Relaxed structures: amorphous Sr57Si43 oxynitride with 25% N

A learned potential made each cell by melting and quenching, and set its density. DFT then relaxed only the atoms.

A cell of the glass (N12O35Si16Sr21), relaxed in r2SCAN:
84
Lattice="10.9092 0 0 0 10.9092 0 0 0 10.9092" pbc="T T T"
Sr 3.39 0.955 0.06
O 10.035 3.039 0.128
O 1.448 8.572 0.35
O 5.826 0.798 0.61
Sr 10.291 7.409 0.629
Sr 7.421 4.487 0.682
O 3.771 9.5 0.986
O 0.416 5.09 1.103
N 5.689 6.501 1.408
N 8.561 9.322 1.431
Si 9.362 10.891 1.472
Sr 2.837 5.501 1.64
O 1.972 1.218 1.99
Sr 5.937 9.411 1.968
N 8.769 1.295 2.44
O 5.059 4.03 2.359
Sr 0.084 2.768 2.605
Sr 2.003 9.74 2.592
Si 5.625 5.53 2.818
Sr 6.564 2.071 2.882
N 10.377 10.301 2.997
Si 9.097 9.052 3.055
O 7.237 5.168 3.32
Sr 3.507 2.157 3.408
O 9.435 7.518 3.356
O 5.186 0.315 3.646
O 1.894 4.204 3.684
Si 9.068 0.38 3.863
O 2.398 7.556 4.009
N 4.868 6.164 4.175
N 8.088 9.888 4.204
O 4.759 8.797 4.396
O 9.41 4.297 4.581
Sr 0.194 6.238 4.565
Si 3.85 7.383 4.737
Si 7.813 4.47 4.779
Si 4.625 10.376 4.913
O 6.894 3.17 5.043
Sr 7.28 7.682 5.053
O 3.073 10.822 5.094
O 9.48 1.207 5.17
O 1.17 2.305 5.343
Si 2.006 3.706 5.251
Sr 0.682 10.829 5.44
O 3.543 3.26 5.587
O 7.509 5.483 6.064
O 1.348 4.8 6.231
Sr 5.059 4.872 6.349
O 5.377 10.548 6.339
O 3.826 7.257 6.395
Sr 10.259 3.19 6.686
O 10.444 7.13 6.748
Sr 8.006 0.109 6.822
Sr 3.792 1.493 7.261
O 8.096 8.406 7.329
N 10.384 9.958 7.275
Si 9.813 8.424 7.536
Sr 1.72 6.472 7.959
Sr 4.931 8.838 8.171
O 3.399 4.138 8.361
Sr 8.021 6.194 8.452
O 9.487 1.913 8.551
O 6.646 0.138 9.02
O 1.986 1.921 8.989
O 9.934 8.001 9.166
N 5.12 2.318 9.325
Si 2.119 3.507 9.317
N 0.772 4.476 9.303
Sr 0.622 10.57 9.284
O 3.002 9.728 9.399
Si 4.561 3.865 9.626
N 5.648 5.11 9.836
O 6.378 7.665 9.87
Sr 8.072 9.404 9.908
Si 6.301 1.352 10.048
Si 9.26 1.863 10.132
N 3.687 7.177 10.277
O 7.662 2.277 10.412
O 9.285 5.42 10.38
Si 10.646 4.531 10.627
Si 5.294 6.641 10.628
O 3.17 3.683 10.676
Si 3.001 8.666 10.705
N 9.715 0.383 10.799

A cell of the glass (N12O35Si16Sr21), relaxed in r2SCAN:
84
Lattice="10.9092 0 0 0 10.9092 0 0 0 10.9092" pbc="T T T"
O 9.903 0.161 0.083
N 2.042 5.641 0.078
Sr 8.162 5.241 0.571
O 0.073 7.473 0.669
Sr 3.114 2.026 0.844
O 5.239 3.118 0.893
O 5.969 5.564 1.429
O 1.209 3.329 1.539
Si 1.798 4.89 1.593
Sr 2.41 7.888 1.625
Sr 6.898 1.501 1.749
Sr 7.417 8.578 1.686
O 2.396 10.418 1.784
O 4.88 8.223 1.866
Si 5.074 4.324 1.97
O 4.763 0.416 2.134
O 8.863 3.188 2.119
N 3.375 4.704 2.295
Sr 10.867 10.579 2.311
Si 10.557 6.985 2.366
N 8.917 6.822 2.559
N 0.898 5.837 2.694
Si 3.502 10.751 3.007
O 0.224 8.306 3.278
O 8.562 10.253 3.276
Si 4.828 8.174 3.512
Si 9.023 2.744 3.672
N 5.351 4.138 3.683
O 2.858 1.051 3.94
Si 3.932 5.064 3.916
Sr 1.312 3.094 4.047
O 4.039 6.749 4.041
N 10.18 1.469 4.142
Sr 7.28 5.575 4.055
N 3.795 9.413 4.06
N 7.634 1.838 4.197
O 6.321 8.045 4.173
Si 8.704 0.534 4.393
O 9.38 4.142 4.495
Sr 8.857 8.262 4.815
O 2.932 4.705 5.124
Sr 1.453 6.846 5.063
Sr 5.38 2.08 5.312
O 10.002 6.321 5.917
O 8.784 10.636 5.867
Si 9.837 4.69 6.022
Sr 2.591 10.582 6.031
O 0.408 4.015 6.254
O 6.85 5.956 6.512
Sr 5.518 7.875 6.81
Sr 10.22 1.861 7.006
O 6.447 0.266 7.074
O 5.963 3.471 7.138
O 1.947 8.452 7.112
O 3.226 1.903 7.172
N 8.748 4.14 7.182
Si 7.089 4.601 7.439
Si 7.906 10.503 7.357
Sr 2.519 4.295 7.532
N 7.839 8.847 7.819
O 1.328 0.366 8.05
O 3.383 6.523 8.165
Sr 9.033 6.525 8.343
N 8.944 0.396 8.459
Si 2.291 7.675 8.505
Si 2.464 1.437 8.56
Sr 6.022 1.89 8.921
O 6.917 5.041 9.03
O 0.75 7.039 8.972
O 1.656 2.656 9.284
O 5.585 8.336 9.265
Sr 0.089 9.668 9.271
Si 7.165 8.787 9.443
O 3.633 0.927 9.599
O 2.594 8.604 9.804
Si 8.496 0.43 10.106
Sr 4.944 6.16 10.133
O 10.252 5.255 10.234
O 7.889 7.594 10.312
N 7.178 10.253 10.41
O 8.014 1.948 10.497
Si 0.579 6.273 10.476
Sr 10.435 2.843 10.786
Sr 4.462 9.89 10.784

A cell of the glass (N12O35Si16Sr21), relaxed in r2SCAN:
84
Lattice="10.9092 0 0 0 10.9092 0 0 0 10.9092" pbc="T T T"
Si 4.425 7.747 0.179
O 6.072 7.838 0.174
Sr 1.312 6.609 0.322
Sr 4.014 2.432 0.36
O 7.836 5.196 0.917
N 3.666 9.157 0.855
Sr 0.826 2.68 1.124
O 2.366 4.484 1.109
Si 9.406 5.338 1.227
O 8.188 10.057 1.329
O 4.96 4.363 1.363
N 3.795 6.769 1.529
O 9.931 6.855 1.503
O 9.634 1.395 1.747
O 6.961 1.486 1.785
Sr 10.813 9.748 1.801
Si 3.631 5.095 1.995
Si 8.256 0.579 2.096
Sr 7.559 7.525 2.105
Si 3.11 8.241 2.23
O 1.499 8.03 2.383
Sr 5.129 10.514 2.368
N 3.588 1.481 2.51
O 9.585 4.708 2.846
Sr 5.79 3.174 3.349
O 8.429 0.207 3.735
O 1.222 0.298 3.723
N 3.472 4.997 3.698
O 3.718 8.709 3.659
Si 2.585 1.291 3.837
O 9.355 8.606 3.799
O 7.19 5.782 3.917
Sr 0.047 6.675 3.854
O 6.671 9.098 3.947
Sr 10.248 2.108 4.106
O 1.752 2.791 4.068
Si 8.47 4.818 4.208
O 8.027 3.281 4.399
Si 8.186 9.565 4.359
Si 2.467 4.153 4.829
Sr 4.969 6.86 4.753
N 3.357 0.878 5.378
N 1.095 4.994 5.441
N 9.28 5.338 5.627
O 5.757 2.198 5.692
Sr 1.998 9.724 5.721
O 8.163 9.708 5.966
Si 4.195 2.159 6.165
N 3.357 3.617 6.213
Sr 5.783 10.527 6.178
O 10.232 2.832 6.394
Si 10.622 4.498 6.359
O 3.755 7.95 6.745
Sr 7.531 3.516 6.867
Sr 8.352 7.288 7.019
Sr 9.359 0.358 7.349
O 0.538 8.285 7.427
Sr 2.032 6.318 7.519
O 5.987 6.739 7.565
Sr 1.545 2.558 7.741
O 4.398 1.549 7.801
O 0.875 0.256 7.891
N 0.13 4.741 8.031
Si 4.804 7.779 8.035
O 7.081 1.01 8.07
O 5.423 9.281 8.253
O 9.136 9.021 8.593
Si 5.741 1.598 8.807
O 8.454 5.196 8.822
Si 10.675 8.518 8.868
O 6.092 3.115 9.278
Si 10.032 5.281 9.277
Si 0.484 0.263 9.52
O 10.518 6.931 9.464
N 3.928 7.291 9.478
Sr 3.278 10.144 9.52
O 9.965 1.061 9.655
Sr 7.2 9.792 9.928
Sr 6.238 5.492 10.005
N 0.548 9.525 10.033
O 5.33 0.684 10.083
O 1.682 1.219 10.205
Sr 8.336 2.696 10.694
N 10.3 4.576 10.874

A cell of the glass (N10O33Si14Sr20), relaxed in r2SCAN:
77
Lattice="10.6141 0 0 0 10.6141 0 0 0 10.6141" pbc="T T T"
O 8.121 10.209 0.216
Si 5.684 4.84 0.345
Si 9.583 9.402 0.256
O 4.126 5.289 0.381
O 0.835 5.296 0.488
O 9.058 7.831 0.464
O 2.934 1.276 0.651
N 5.939 3.252 0.946
O 6.762 5.922 0.924
Sr 2.46 9.594 0.89
Si 0.254 3.886 1.118
Sr 8.338 1.775 1.218
Sr 6.839 8.401 1.446
N 0.012 9.67 1.566
Sr 0.155 7.044 2.035
N 1.4 3.139 2.085
O 9.611 4.437 2.108
Si 2.485 1.825 2.162
O 4.512 8.758 2.328
Si 5.58 2.501 2.466
Sr 3.216 4.795 2.531
O 6.361 1.023 2.595
N 3.944 2.354 2.964
O 2.504 7.138 2.998
Si 0.198 10.52 3.01
N 1.839 0.502 3.161
O 9.747 1.163 3.244
Sr 7.544 5.238 3.193
Si 4.001 7.661 3.421
O 7.917 7.886 3.6
O 6.308 3.323 3.698
O 5.068 6.446 3.658
Sr 4.506 0.045 3.871
Sr 0.018 3.404 4.198
N 10.448 9.325 4.339
O 10.021 6.545 4.407
Si 9.257 8.019 4.521
Sr 7.881 1.18 4.798
O 3.874 8.405 4.919
O 2.412 4.388 5.115
Sr 1.72 7.059 5.367
Sr 4.69 3.511 5.501
O 8.483 3.655 5.511
Sr 6.273 7.716 5.552
Sr 1.783 0.742 5.709
Si 10.186 9.509 6.133
O 6.293 10.161 6.077
N 8.898 8.348 6.162
O 4.127 0.978 6.259
O 9.711 0.414 6.457
O 0.935 2.775 6.589
Si 1.958 4.05 6.675
O 6.54 4.968 6.737
N 6.542 2.196 6.881
Si 7.556 3.551 6.863
Sr 9.474 5.951 6.941
Si 5.622 0.779 6.963
N 1.051 9.105 6.955
O 1.203 5.4 7.136
Sr 3.741 9.036 7.566
O 3.193 3.74 7.69
O 4.84 6.811 7.673
O 8.538 3.839 8.12
Si 6.107 5.89 8.097
Sr 10.142 1.894 8.437
O 7.379 6.853 8.373
Sr 7.858 9.329 8.352
O 5.353 0.176 8.466
Si 0.673 8.612 8.615
O 10.604 7.134 8.717
O 5.941 4.769 9.281
Sr 2.362 5.881 9.294
O 2.204 8.441 9.32
N 10.272 9.774 9.343
Sr 4.4 2.356 9.568
Sr 8.876 5.601 10.097
O 10.107 3.037 10.565

A cell of the glass (N12O34Si16Sr20), relaxed in r2SCAN:
82
Lattice="10.8109 0 0 0 10.8109 0 0 0 10.8109" pbc="T T T"
Sr 5.835 7.09 0.002
N 10.029 8.218 0.17
Si 2.819 9.125 0.259
O 9.462 2.591 0.441
N 7.635 8.854 0.645
N 2.025 7.631 0.849
O 4.114 5.153 0.878
Si 0.259 2.833 1.008
O 8.39 6.116 1.042
N 1.244 1.488 1.051
Si 8.754 7.684 1.3
O 4.163 1.798 1.368
N 2.922 10.201 1.572
Si 2.759 1.075 1.827
Sr 0.22 10.068 1.831
Sr 6.024 10.796 1.831
Sr 1.555 5.396 1.96
Si 4.623 5.559 2.375
O 5.042 7.141 2.44
O 10.785 3.517 2.457
Sr 8.292 3.891 2.53
O 5.962 4.728 2.784
N 9.118 7.988 3.029
N 7.042 1.872 3.094
Sr 3.021 8.364 3.259
O 2.656 1.517 3.429
O 3.466 5.282 3.508
Sr 4.794 2.744 3.763
O 0.775 6.64 3.81
O 1.225 9.903 4.066
O 5.156 10.236 4.114
N 9.172 0.14 4.158
Sr 6.709 6.709 4.171
Si 10.102 7.064 4.183
Sr 0.401 1.917 4.308
Si 7.982 1.45 4.376
Si 8.848 9.296 4.356
O 9.203 5.711 4.684
N 8.782 2.858 5.178
N 7.412 8.942 5.197
N 10.081 8.39 5.345
Si 6.175 10.107 5.385
Sr 3.224 0.22 5.472
Si 0.791 9.262 5.499
O 7.006 0.783 5.676
O 0.381 4.096 5.685
Si 9.587 4.282 5.736
Sr 2.251 5.652 5.668
O 2.053 8.281 5.883
O 4.086 2.476 6.258
O 6.184 5.762 6.392
O 0.664 10.534 6.533
O 5.242 9.83 6.667
Sr 9.168 0.217 7.018
Sr 6.9 3.326 7.102
O 9.032 4.851 7.178
Sr 8.171 7.395 7.167
O 3.769 6.215 7.615
Si 3.996 1.996 7.826
Si 5.402 6.105 7.794
O 3.311 0.503 7.927
Sr 3.274 8.689 7.949
O 5.507 1.875 8.437
O 5.991 7.522 8.371
O 8.959 1.941 8.757
O 3.12 2.931 8.841
O 8.441 9.35 8.752
O 5.769 4.975 8.94
Sr 5.938 10.321 8.95
Sr 1.361 0.956 9.251
O 0.695 6.624 9.339
Sr 9.724 4.948 9.609
Sr 2.705 5.146 9.596
N 1.585 9.358 9.829
Si 8.675 1.481 10.284
O 4.294 8.969 10.331
Si 8.845 9.337 10.33
Si 0.853 7.889 10.375
O 9.492 0.056 10.597
Sr 5.296 3.078 10.557
O 7.133 1.284 10.66
O 0.777 4.005 10.791

A cell of the glass (N12O35Si16Sr21), relaxed in r2SCAN:
84
Lattice="10.9092 0 0 0 10.9092 0 0 0 10.9092" pbc="T T T"
O 5.007 1.269 0.127
O 1.413 2.078 0.149
N 9.489 6.437 0.227
Sr 2.822 10.864 0.312
Sr 5.192 4.163 0.414
O 6.974 5.721 0.666
Si 9.9 8.04 0.742
Si 7.429 10.122 0.915
O 3.003 8.449 0.96
Sr 5.302 7.543 1.238
O 9.014 3.988 1.385
Si 8.449 5.542 1.354
N 8.482 8.779 1.559
Si 5.433 1.214 1.699
O 3.734 5.579 1.832
N 0.307 7.996 1.769
Sr 0.54 3.645 1.979
N 6.694 0.143 2.155
O 5.836 2.754 2.155
Si 1.896 8.473 2.174
O 1.687 10.087 2.529
O 4.083 0.91 2.625
Sr 10.148 10.334 2.737
N 8.523 6.247 2.919
Sr 7.993 2.494 3.037
Si 8.128 7.909 3.065
Si 3.084 5.935 3.312
O 10.452 1.854 3.486
N 2.476 7.536 3.503
O 6.543 8.055 3.471
O 1.893 4.801 3.656
Sr 10.841 6.639 3.907
Sr 5.275 10.032 3.998
Sr 2.027 0.855 4.077
Sr 4.566 3.244 4.1
O 9.091 8.624 4.206
O 4.235 5.667 4.468
Si 10.069 1.81 5.141
Sr 6.435 6.249 5.217
O 6.696 3.417 5.264
N 8.443 1.359 5.354
O 0.11 0.553 5.634
N 5.662 0.869 5.718
O 3.284 10.429 5.725
O 10.429 3.265 5.768
O 3.242 2.183 5.924
Si 6.967 1.913 6.023
Sr 2.903 7.845 6.074
O 0.712 6.487 6.193
Si 4.113 0.788 6.379
Sr 1.634 4.226 6.432
Sr 9.012 9.971 6.356
O 5.191 7.632 6.945
Sr 8.46 4.249 7.05
O 9.032 6.719 6.954
Si 10.571 7.03 7.281
O 10.869 8.703 7.441
O 3.48 5.705 7.633
O 7.01 2.241 7.653
O 6.17 5.332 7.724
Sr 1.382 0.5 7.76
O 3.998 0.799 8.001
Sr 4.615 3.318 7.965
Si 4.93 6.396 7.985
O 1.312 2.843 8.499
O 8.052 9.607 8.55
O 10.085 0.373 8.698
N 0.232 6.779 8.92
Sr 6.117 0.139 9.094
O 9.365 4.643 9.147
Si 0.404 8.53 9.085
O 1.83 9.228 9.214
Sr 7.542 7.211 9.36
O 4.979 6.766 9.583
Si 9.142 10.297 9.582
Si 1.743 3.328 9.999
O 3.295 3.825 9.971
Si 10.432 5.543 9.974
Sr 9.722 2.395 10.066
N 10.128 9.003 10.209
Sr 2.607 6.462 10.263
N 0.776 4.614 10.605
N 8.422 0.242 10.862
O 6.338 9.317 10.896
